Relaxed structures: Cmcm YGe3(010) on F-43m CdSe(100)

5 cells of YGe3(010) on 4 of CdSe(100), with [10-2] along [01-1]; the film is strained by −0.5% and −3.3% in the plane and +1.4% along its normal. The learned potential PET-MAD placed the film on the substrate, for up to three pairs of terminations. DFT then relaxed up to 6 Å on each side of the interface, with the rest of the substrate held and the rest of the film rigid, and the same atoms of each slab alone.

The interface (32 Cd, 60 Ge, 32 Se and 20 Y atoms), relaxed in r2SCAN+rVV10:
144
Lattice="0 8.6421 0 -8.6421 0 0 0 0 57.6" pbc="T T F"
Cd -4.329 4.314 7.285
Cd -0.008 8.635 7.285
Se -2.452 -0.001 7.403
Se -6.773 4.32 7.403
Se -1.885 4.318 7.402
Se -6.206 8.639 7.402
Cd -6.486 2.158 8.959
Cd -2.165 2.159 8.962
Cd -6.486 6.48 8.962
Cd -2.165 6.479 8.959
Se -0.004 2.148 10.51
Se -4.327 2.174 10.51
Se -4.325 6.469 10.51
Se -0.006 6.495 10.51
Cd -4.321 0 12.027
Cd 0 0 12.027
Cd -4.321 4.321 12.027
Cd 0 4.321 12.027
Se -6.482 0 13.554
Se -2.16 0 13.554
Se -6.482 4.321 13.554
Se -2.16 4.321 13.554
Cd -6.482 2.16 15.082
Cd -2.16 2.16 15.082
Cd -6.482 6.482 15.082
Cd -2.16 6.482 15.082
Se -4.321 2.16 16.61
Se 0 2.16 16.61
Se -4.321 6.482 16.61
Se 0 6.482 16.61
Cd -4.321 0 18.138
Cd 0 0 18.138
Cd -4.321 4.321 18.138
Cd 0 4.321 18.138
Se -6.482 0 19.665
Se -2.16 0 19.665
Se -6.482 4.321 19.665
Se -2.16 4.321 19.665
Cd -6.482 2.16 21.193
Cd -2.16 2.16 21.193
Cd -6.482 6.482 21.193
Cd -2.16 6.482 21.193
Se -4.321 2.16 22.721
Se 0 2.16 22.721
Se -4.321 6.482 22.721
Se 0 6.482 22.721
Cd -4.321 0 24.248
Cd 0 0 24.248
Cd -4.321 4.321 24.248
Cd 0 4.321 24.248
Se -2.152 0.031 25.737
Se -6.493 4.326 25.715
Se -6.461 0.055 25.812
Se -2.175 4.416 25.842
Cd -6.49 6.503 27.246
Cd -2.263 2.162 27.279
Cd -6.322 2.272 27.4
Cd -2.199 6.661 27.43
Se -0.003 2.265 28.689
Se -4.273 1.712 28.969
Se -8.503 7.003 29.015
Se -5.614 4.782 29.173
Cd -1.269 4.636 29.325
Cd -4.118 6.956 29.325
Y -3.689 3.922 31.166
Y -1.722 7.492 31.208
Y -7.035 5.796 31.308
Y -5.258 0.634 31.357
Y -0.088 2.312 31.432
Ge -2.661 1.422 32.243
Ge -1.017 4.909 32.249
Ge -4.361 6.642 32.178
Ge -6.188 3.161 32.337
Ge -7.837 8.399 32.307
Ge -1.829 3.18 33.828
Ge -5.255 4.915 33.815
Ge -3.533 8.335 33.795
Ge -7.002 1.446 33.939
Ge -0.086 6.652 33.857
Y -4.401 2.308 34.85
Y -7.865 4.059 34.842
Y -2.676 5.766 34.835
Y -6.119 7.501 34.841
Y -0.963 0.586 34.852
Ge -5.27 0.588 37.134
Ge -2.678 1.453 37.11
Ge -0.084 2.316 37.134
Ge -6.135 3.181 37.11
Ge -3.541 4.045 37.134
Ge -0.95 4.91 37.11
Ge -6.998 5.773 37.134
Ge -4.406 6.638 37.11
Ge -1.813 7.502 37.134
Ge -7.863 8.367 37.11
Ge -5.269 0.59 39.608
Ge -2.677 1.454 39.583
Ge -0.084 2.319 39.608
Ge -6.134 3.182 39.583
Ge -3.541 4.047 39.608
Ge -0.949 4.911 39.583
Ge -6.998 5.775 39.608
Ge -4.405 6.639 39.583
Ge -1.812 7.504 39.608
Ge -7.862 8.367 39.583
Y -6.999 1.453 41.879
Y -1.813 3.181 41.879
Y -5.27 4.91 41.879
Y -0.085 6.638 41.879
Y -3.542 8.367 41.879
Ge -0.95 0.589 42.902
Ge -4.406 2.317 42.902
Ge -7.863 4.046 42.902
Ge -2.678 5.774 42.902
Ge -6.135 7.503 42.902
Ge -5.271 0.589 44.481
Ge -0.086 2.317 44.481
Ge -3.542 4.046 44.481
Ge -6.999 5.774 44.481
Ge -1.814 7.503 44.481
Y -2.677 1.452 45.506
Y -6.134 3.181 45.506
Y -0.949 4.909 45.506
Y -4.406 6.638 45.506
Y -7.862 8.366 45.506
Ge -0.946 0.595 47.796
Ge -7 1.451 47.818
Ge -4.403 2.323 47.796
Ge -1.815 3.179 47.818
Ge -7.86 4.052 47.796
Ge -5.272 4.908 47.818
Ge -2.674 5.78 47.796
Ge -0.086 6.636 47.818
Ge -6.131 7.509 47.796
Ge -3.543 8.365 47.818
Ge -0.945 0.584 50.297
Ge -6.992 1.452 50.314
Ge -4.401 2.313 50.297
Ge -1.807 3.181 50.314
Ge -7.858 4.041 50.297
Ge -5.264 4.909 50.314
Ge -2.673 5.769 50.297
Ge -0.078 6.638 50.314
Ge -6.13 7.498 50.297
Ge -3.535 8.366 50.314

The strained slab of Cmcm YGe3(010) alone (60 Ge and 20 Y atoms), relaxed in r2SCAN+rVV10:
80
Lattice="0 8.6421 0 -8.6421 0 0 0 0 32" pbc="T T F"
Y -5.268 0.594 6.57
Y -0.083 2.322 6.57
Y -3.54 4.05 6.57
Y -6.996 5.779 6.57
Y -1.811 7.508 6.57
Ge -2.675 1.458 7.277
Ge -6.132 3.187 7.277
Ge -0.947 4.915 7.276
Ge -4.404 6.644 7.277
Ge -7.861 8.372 7.277
Ge -6.996 1.458 8.932
Ge -1.811 3.186 8.931
Ge -5.268 4.915 8.932
Ge -0.083 6.643 8.931
Ge -3.539 8.371 8.932
Y -0.946 0.594 9.931
Y -4.403 2.322 9.931
Y -7.86 4.05 9.931
Y -2.675 5.779 9.931
Y -6.132 7.507 9.931
Ge -5.266 0.592 12.213
Ge -2.675 1.457 12.188
Ge -0.081 2.32 12.213
Ge -6.131 3.185 12.188
Ge -3.538 4.049 12.213
Ge -0.946 4.914 12.188
Ge -6.995 5.777 12.213
Ge -4.403 6.642 12.188
Ge -1.809 7.506 12.213
Ge -7.86 8.37 12.188
Ge -5.266 0.594 14.687
Ge -2.674 1.458 14.662
Ge -0.08 2.323 14.687
Ge -6.13 3.186 14.662
Ge -3.537 4.051 14.687
Ge -0.945 4.915 14.662
Ge -6.994 5.779 14.687
Ge -4.402 6.643 14.662
Ge -1.809 7.508 14.687
Ge -7.859 8.371 14.662
Y -6.995 1.457 16.958
Y -1.81 3.185 16.958
Y -5.267 4.914 16.958
Y -0.082 6.642 16.958
Y -3.538 8.371 16.958
Ge -0.946 0.593 17.981
Ge -4.403 2.321 17.981
Ge -7.86 4.05 17.981
Ge -2.674 5.778 17.981
Ge -6.131 7.507 17.981
Ge -5.267 0.593 19.56
Ge -0.082 2.321 19.56
Ge -3.539 4.05 19.56
Ge -6.996 5.778 19.56
Ge -1.81 7.506 19.56
Y -2.674 1.456 20.585
Y -6.13 3.185 20.585
Y -0.945 4.913 20.585
Y -4.402 6.642 20.585
Y -7.859 8.37 20.585
Ge -0.942 0.599 22.875
Ge -6.997 1.455 22.897
Ge -4.399 2.327 22.875
Ge -1.812 3.183 22.897
Ge -7.856 4.056 22.875
Ge -5.268 4.912 22.897
Ge -2.671 5.784 22.875
Ge -0.083 6.64 22.897
Ge -6.128 7.513 22.875
Ge -3.54 8.369 22.897
Ge -0.941 0.588 25.376
Ge -6.989 1.456 25.392
Ge -4.398 2.317 25.376
Ge -1.803 3.185 25.392
Ge -7.855 4.045 25.376
Ge -5.26 4.913 25.392
Ge -2.67 5.773 25.376
Ge -0.075 6.642 25.392
Ge -6.126 7.502 25.376
Ge -3.532 8.37 25.392

The interface (32 Cd, 60 Ge, 32 Se and 20 Y atoms), relaxed in r2SCAN+rVV10:
144
Lattice="0 8.6421 0 -8.6421 0 0 0 0 60.48" pbc="T T F"
Se -6.499 4.314 7.745
Se -2.178 8.635 7.745
Cd -2.158 1.644 9.619
Cd -6.486 2.676 9.629
Cd -6.479 5.965 9.619
Cd -2.165 6.997 9.629
Se -4.322 2.162 11.075
Se -0.007 2.163 11.082
Se -4.329 6.485 11.082
Se -0.001 6.483 11.075
Cd -8.619 0.001 12.622
Cd -4.342 0.005 12.625
Cd -4.298 4.322 12.622
Cd -0.021 4.327 12.625
Se -6.482 0 14.143
Se -2.16 0 14.143
Se -6.482 4.321 14.143
Se -2.16 4.321 14.143
Cd -6.482 2.16 15.671
Cd -2.16 2.16 15.671
Cd -6.482 6.482 15.671
Cd -2.16 6.482 15.671
Se -4.321 2.16 17.199
Se 0 2.16 17.199
Se -4.321 6.482 17.199
Se 0 6.482 17.199
Cd -4.321 0 18.727
Cd 0 0 18.727
Cd -4.321 4.321 18.727
Cd 0 4.321 18.727
Se -6.482 0 20.254
Se -2.16 0 20.254
Se -6.482 4.321 20.254
Se -2.16 4.321 20.254
Cd -6.482 2.16 21.782
Cd -2.16 2.16 21.782
Cd -6.482 6.482 21.782
Cd -2.16 6.482 21.782
Se -4.321 2.16 23.31
Se 0 2.16 23.31
Se -4.321 6.482 23.31
Se 0 6.482 23.31
Cd -4.321 0 24.837
Cd 0 0 24.837
Cd -4.321 4.321 24.837
Cd 0 4.321 24.837
Se -6.482 0 26.365
Se -2.16 0 26.365
Se -6.482 4.321 26.365
Se -2.16 4.321 26.365
Cd -6.454 2.124 27.828
Cd -2.145 2.199 27.858
Cd -2.158 6.435 27.934
Cd -6.497 6.525 27.938
Se -8.601 2.159 29.301
Se -4.322 2.189 29.319
Se -4.326 6.496 29.521
Se -0.007 6.453 29.496
Cd -3.557 0.109 30.795
Cd -0.524 0.081 30.852
Cd -8.041 4.218 30.916
Cd -4.974 4.259 30.898
Se -2.168 3.935 31.715
Se -6.408 0.228 31.847
Y -4.607 6.773 33.407
Y -2.702 1.694 33.576
Y -6.282 3.075 33.693
Y -1.083 4.991 33.922
Y -7.943 8.428 34.002
Ge -7.052 5.778 34.634
Ge -2.023 7.638 34.589
Ge -0.196 2.389 34.749
Ge -3.782 4.153 34.71
Ge -5.223 0.666 34.792
Ge -2.854 5.899 36.213
Ge -6.178 7.528 36.238
Ge -1.124 0.656 36.289
Ge -7.919 4.122 36.303
Ge -4.505 2.42 36.38
Y -7.106 1.501 37.278
Y -1.918 3.291 37.276
Y -5.379 4.982 37.325
Y -0.203 6.714 37.267
Y -3.645 8.445 37.334
Ge -5.379 0.666 39.562
Ge -2.786 1.53 39.586
Ge -0.194 2.395 39.562
Ge -6.243 3.258 39.586
Ge -3.651 4.123 39.562
Ge -1.057 4.987 39.586
Ge -7.108 5.852 39.562
Ge -4.514 6.715 39.586
Ge -1.922 7.58 39.562
Ge -7.971 8.444 39.586
Ge -5.378 0.667 42.035
Ge -0.193 2.396 42.035
Ge -3.65 4.124 42.035
Ge -7.107 5.853 42.035
Ge -1.921 7.581 42.035
Ge -2.785 1.532 42.06
Ge -6.242 3.261 42.06
Ge -1.057 4.989 42.06
Ge -4.514 6.717 42.06
Ge -7.971 8.446 42.06
Y -1.058 0.666 44.331
Y -4.515 2.395 44.331
Y -7.972 4.123 44.331
Y -2.786 5.852 44.331
Y -6.243 7.58 44.331
Ge -7.108 1.531 45.354
Ge -1.922 3.259 45.354
Ge -5.379 4.988 45.354
Ge -0.194 6.716 45.354
Ge -3.651 8.445 45.354
Ge -2.787 1.531 46.933
Ge -6.244 3.259 46.933
Ge -1.059 4.988 46.933
Ge -4.515 6.716 46.933
Ge -7.972 8.444 46.933
Y -5.378 0.666 47.958
Y -0.193 2.394 47.958
Y -3.65 4.123 47.958
Y -7.107 5.851 47.958
Y -1.922 7.58 47.958
Ge -7.104 1.537 50.248
Ge -1.919 3.265 50.248
Ge -5.376 4.994 50.248
Ge -0.191 6.722 50.248
Ge -3.647 8.451 50.248
Ge -1.06 0.665 50.27
Ge -4.516 2.393 50.27
Ge -7.973 4.121 50.27
Ge -2.788 5.85 50.27
Ge -6.245 7.578 50.27
Ge -7.103 1.526 52.749
Ge -1.917 3.255 52.749
Ge -5.374 4.983 52.749
Ge -0.189 6.711 52.749
Ge -3.646 8.44 52.749
Ge -1.051 0.666 52.766
Ge -4.508 2.394 52.766
Ge -7.965 4.123 52.766
Ge -2.78 5.851 52.766
Ge -6.237 7.58 52.766

The interface (32 Cd, 60 Ge, 32 Se and 20 Y atoms), relaxed in r2SCAN+rVV10:
144
Lattice="0 8.6421 0 -8.6421 0 0 0 0 60.48" pbc="T T F"
Se -6.499 4.314 7.786
Se -2.178 8.635 7.786
Cd -2.158 1.644 9.66
Cd -6.486 2.676 9.67
Cd -6.479 5.965 9.66
Cd -2.165 6.997 9.67
Se -4.322 2.162 11.116
Se -0.007 2.163 11.123
Se -4.329 6.485 11.123
Se -0.001 6.483 11.116
Cd -8.619 0.001 12.663
Cd -4.342 0.005 12.666
Cd -4.298 4.322 12.663
Cd -0.021 4.327 12.666
Se -6.482 0 14.184
Se -2.16 0 14.184
Se -6.482 4.321 14.184
Se -2.16 4.321 14.184
Cd -6.482 2.16 15.712
Cd -2.16 2.16 15.712
Cd -6.482 6.482 15.712
Cd -2.16 6.482 15.712
Se -4.321 2.16 17.24
Se 0 2.16 17.24
Se -4.321 6.482 17.24
Se 0 6.482 17.24
Cd -4.321 0 18.767
Cd 0 0 18.767
Cd -4.321 4.321 18.767
Cd 0 4.321 18.767
Se -6.482 0 20.295
Se -2.16 0 20.295
Se -6.482 4.321 20.295
Se -2.16 4.321 20.295
Cd -6.482 2.16 21.823
Cd -2.16 2.16 21.823
Cd -6.482 6.482 21.823
Cd -2.16 6.482 21.823
Se -4.321 2.16 23.351
Se 0 2.16 23.351
Se -4.321 6.482 23.351
Se 0 6.482 23.351
Cd -4.321 0 24.878
Cd 0 0 24.878
Cd -4.321 4.321 24.878
Cd 0 4.321 24.878
Se -6.482 0 26.406
Se -2.16 0 26.406
Se -6.482 4.321 26.406
Se -2.16 4.321 26.406
Cd -6.478 2.127 27.936
Cd -2.2 2.196 27.946
Cd -2.121 6.449 27.908
Cd -6.496 6.512 27.914
Se -8.632 6.41 29.447
Se -4.304 6.504 29.405
Se -0.015 2.083 29.463
Se -4.351 2.223 29.505
Cd -3.831 0.006 30.933
Cd -8.219 4.23 30.984
Cd -4.828 4.466 31.023
Cd -0.421 8.574 31
Se -2.204 4.302 31.79
Se -6.443 8.413 31.793
Ge -3.359 0.232 33.5
Ge -5.32 3.841 33.547
Ge -7.764 4.604 33.547
Ge -0.905 8.099 33.539
Ge -6.224 1.329 33.657
Ge -2.433 2.739 33.661
Ge -1.634 5.57 33.788
Ge -4.361 6.361 33.801
Ge -7.045 7.121 33.784
Ge -0.018 2.022 33.902
Y -4.327 2.024 35.86
Y -7.801 0.278 36.034
Y -0.857 3.781 36.04
Y -6.084 5.446 35.993
Y -2.577 7.253 35.965
Ge -1.76 1.191 36.995
Ge -6.898 2.861 36.992
Ge -3.474 4.622 36.994
Ge -0.012 6.352 37.023
Ge -5.182 8.07 36.987
Ge -3.465 0.297 38.564
Ge -0.008 2.026 38.564
Ge -5.194 3.754 38.564
Ge -1.737 5.483 38.564
Ge -6.922 7.211 38.564
Y -6.057 1.161 39.59
Y -2.6 2.889 39.59
Y -7.786 4.617 39.59
Y -4.329 6.346 39.59
Y -0.872 8.074 39.59
Ge -7.785 0.296 41.886
Ge -1.737 1.161 41.862
Ge -4.329 2.025 41.886
Ge -6.922 2.89 41.862
Ge -0.872 3.753 41.886
Ge -3.465 4.618 41.862
Ge -6.057 5.481 41.886
Ge -0.008 6.347 41.862
Ge -2.6 7.21 41.886
Ge -5.193 8.075 41.862
Ge -1.738 1.16 44.335
Ge -6.923 2.889 44.335
Ge -3.466 4.617 44.335
Ge -0.009 6.346 44.335
Ge -5.194 8.074 44.335
Ge -7.788 0.296 44.36
Ge -4.331 2.024 44.36
Ge -0.874 3.753 44.36
Ge -6.059 5.481 44.36
Ge -2.602 7.209 44.36
Y -3.465 0.297 46.631
Y -0.008 2.025 46.631
Y -5.194 3.754 46.631
Y -1.737 5.482 46.631
Y -6.922 7.21 46.631
Ge -6.058 1.161 47.654
Ge -2.601 2.89 47.654
Ge -7.786 4.618 47.654
Ge -4.33 6.346 47.654
Ge -0.873 8.075 47.654
Ge -7.785 0.293 49.23
Ge -4.328 2.022 49.23
Ge -0.871 3.75 49.23
Ge -6.056 5.479 49.23
Ge -2.6 7.207 49.23
Y -1.736 1.156 50.22
Y -6.921 2.885 50.22
Y -3.464 4.613 50.22
Y -0.008 6.342 50.22
Y -5.193 8.07 50.22
Ge -3.465 0.293 52.704
Ge -6.046 1.165 52.692
Ge -0.008 2.021 52.704
Ge -2.59 2.893 52.692
Ge -5.193 3.75 52.704
Ge -7.775 4.622 52.692
Ge -1.736 5.478 52.704
Ge -4.318 6.35 52.692
Ge -6.922 7.207 52.704
Ge -0.861 8.078 52.692

The strained slab of Cmcm YGe3(010) alone (60 Ge and 20 Y atoms), relaxed in r2SCAN+rVV10:
80
Lattice="0 8.6421 0 -8.6421 0 0 0 0 33.6" pbc="T T F"
Ge -6.185 6.893 6.777
Ge -8.361 1.63 7.083
Ge -2.921 2.815 7.111
Ge -7.486 4.821 7.117
Ge -1.151 8.233 7.062
Ge -1.57 5.844 7.248
Ge -6.124 0.659 7.291
Ge -5.165 3.683 7.293
Ge -4.062 5.949 7.439
Ge -3.412 0.46 7.598
Y -0.84 3.712 9.211
Y -6.004 5.438 9.737
Y -7.864 0.225 9.776
Y -4.453 1.966 9.768
Y -2.628 7.194 9.781
Ge -1.783 1.198 10.687
Ge -7.014 2.873 10.688
Ge -3.415 4.535 10.674
Ge -0.007 6.23 10.687
Ge -5.235 8.023 10.723
Ge -3.487 0.251 12.267
Ge -0.03 1.979 12.267
Ge -5.215 3.708 12.267
Ge -1.758 5.436 12.267
Ge -6.944 7.164 12.267
Y -6.079 1.114 13.293
Y -2.622 2.842 13.293
Y -7.807 4.571 13.293
Y -4.351 6.299 13.293
Y -0.894 8.027 13.293
Ge -7.807 0.249 15.589
Ge -1.758 1.115 15.565
Ge -4.35 1.978 15.589
Ge -6.943 2.843 15.565
Ge -0.893 3.706 15.589
Ge -3.487 4.571 15.565
Ge -6.079 5.435 15.589
Ge -0.03 6.3 15.565
Ge -2.622 7.163 15.589
Ge -5.215 8.028 15.565
Ge -1.759 1.114 18.038
Ge -6.944 2.842 18.038
Ge -3.488 4.571 18.038
Ge -0.031 6.299 18.038
Ge -5.216 8.027 18.038
Ge -7.809 0.249 18.063
Ge -4.352 1.977 18.063
Ge -0.895 3.706 18.063
Ge -6.081 5.434 18.063
Ge -2.624 7.163 18.063
Y -3.487 0.25 20.334
Y -0.03 1.978 20.334
Y -5.215 3.707 20.334
Y -1.758 5.435 20.334
Y -6.944 7.164 20.334
Ge -6.08 1.115 21.357
Ge -2.623 2.843 21.357
Ge -7.808 4.571 21.357
Ge -4.351 6.3 21.357
Ge -0.894 8.028 21.357
Ge -7.806 0.247 22.933
Ge -4.35 1.975 22.933
Ge -0.893 3.704 22.933
Ge -6.078 5.432 22.933
Ge -2.621 7.16 22.933
Y -1.758 1.11 23.923
Y -6.943 2.838 23.923
Y -3.486 4.566 23.923
Y -0.029 6.295 23.923
Y -5.215 8.023 23.923
Ge -3.486 0.246 26.407
Ge -6.068 1.118 26.395
Ge -0.03 1.975 26.407
Ge -2.611 2.846 26.395
Ge -5.215 3.703 26.407
Ge -7.796 4.575 26.395
Ge -1.758 5.431 26.407
Ge -4.34 6.303 26.395
Ge -6.943 7.16 26.407
Ge -0.883 8.032 26.395
